Relaxed structures from a DFT study of gaseous Sn(OAc); name: (acetato)tin

They can include metastable forms and fragments. An ion may have rearranged or come apart. Learned potentials proposed many of the starting structures.

The neutral form of Sn(OAc) (2 C, 3 H, 2 O and 1 Sn atoms, doublet), relaxed in ωB97X-D3(BJ):
8
pbc="F F F"
Sn -2.922 0.321 -0.577
O -0.781 0.663 -1.114
C -0.389 0.02 -0.092
C 1.072 -0.119 0.211
O -1.261 -0.481 0.683
H 1.258 -1.044 0.754
H 1.653 -0.08 -0.71
H 1.37 0.72 0.845

The cation of Sn(OAc) (2 C, 3 H, 2 O and 1 Sn atoms, charge +1, singlet), relaxed in ωB97X-D3(BJ):
8
pbc="F F F"
Sn 0.507 -1.187 -2.595
O 1.131 -0.841 -0.596
C 0.079 -0.141 -0.354
C -0.184 0.455 0.972
O -0.739 -0.014 -1.338
H 0.752 0.644 1.495
H -0.762 -0.275 1.55
H -0.785 1.358 0.867

The anion of Sn(OAc) (2 C, 3 H, 2 O and 1 Sn atoms, charge -1, triplet), relaxed in ωB97X-D3(BJ):
8
pbc="F F F"
Sn -3.131 0.83 -0.912
O -0.994 0.776 -0.478
C -0.403 -0.266 0.003
C 1.093 -0.051 0.237
O -0.924 -1.343 0.273
H 1.561 -0.971 0.587
H 1.566 0.284 -0.689
H 1.231 0.74 0.979
